Relaxed structures: SrGaN

In SrGaN, every Ga atom was replaced by Al, Fe or In. Each began in the structure of SrGaN, and the atoms and the lattice relaxed within its symmetry.

SrGaN (P4/nmm), relaxed in HSE12s (our DFT code):
{"group": "P4/nmm", "origin": 2, "cell": {"a": 3.789, "c": 7.785}, "sites": [["Ga", "2c", 0.25, 0.25, 0.4155], ["N", "2c", 0.25, 0.25, 0.1807], ["Sr", "2c", 0.25, 0.25, 0.846]]}

SrGaN (P4/nmm), relaxed in LDA (SIESTA):
{"group": "P4/nmm", "origin": 2, "cell": {"a": 3.718, "c": 7.63}, "sites": [["Ga", "2c", 0.25, 0.25, 0.4223], ["N", "2c", 0.25, 0.25, 0.1798], ["Sr", "2c", 0.25, 0.25, 0.8436]]}

SrAlN (P4/nmm), relaxed in PBEsol (our DFT code):
{"group": "P4/nmm", "origin": 2, "cell": {"a": 3.745, "c": 7.803}, "sites": [["Al", "2c", 0.25, 0.25, 0.413], ["N", "2c", 0.25, 0.25, 0.1817], ["Sr", "2c", 0.25, 0.25, 0.847]]}

SrAlN (P4/nmm), relaxed in HSE06 (our DFT code):
{"group": "P4/nmm", "origin": 2, "cell": {"a": 3.775, "c": 7.863}, "sites": [["Al", "2c", 0.25, 0.25, 0.4112], ["N", "2c", 0.25, 0.25, 0.1836], ["Sr", "2c", 0.25, 0.25, 0.8477]]}

SrAlN (P4/nmm), relaxed in HSE12s (our DFT code):
{"group": "P4/nmm", "origin": 2, "cell": {"a": 3.767, "c": 7.851}, "sites": [["Al", "2c", 0.25, 0.25, 0.4105], ["N", "2c", 0.25, 0.25, 0.1838], ["Sr", "2c", 0.25, 0.25, 0.8484]]}

SrFeN (P4/nmm), spin-polarized, unstable to distortion according to a learned potential, relaxed in PBEsol (our DFT code):
{"group": "P4/nmm", "origin": 2, "cell": {"a": 3.631, "c": 7.508}, "sites": [["Fe", "2c", 0.25, 0.25, 0.429], ["N", "2c", 0.25, 0.25, 0.1963], ["Sr", "2c", 0.25, 0.25, 0.8355]]}

SrFeN (P4/nmm), spin-polarized, unstable to distortion according to a learned potential, relaxed in HSE12s (our DFT code):
{"group": "P4/nmm", "origin": 2, "cell": {"a": 3.761, "c": 8.003}, "sites": [["Fe", "2c", 0.25, 0.25, 0.4061], ["N", "2c", 0.25, 0.25, 0.1791], ["Sr", "2c", 0.25, 0.25, 0.8481]]}

SrInN (P4/nmm), relaxed in HSE06 (our DFT code):
{"group": "P4/nmm", "origin": 2, "cell": {"a": 3.871, "c": 8.334}, "sites": [["In", "2c", 0.25, 0.25, 0.4111], ["N", "2c", 0.25, 0.25, 0.1641], ["Sr", "2c", 0.25, 0.25, 0.8585]]}

SrInN (P4/nmm), relaxed in HSE12s (our DFT code):
{"group": "P4/nmm", "origin": 2, "cell": {"a": 3.859, "c": 8.334}, "sites": [["In", "2c", 0.25, 0.25, 0.4105], ["N", "2c", 0.25, 0.25, 0.1644], ["Sr", "2c", 0.25, 0.25, 0.8591]]}
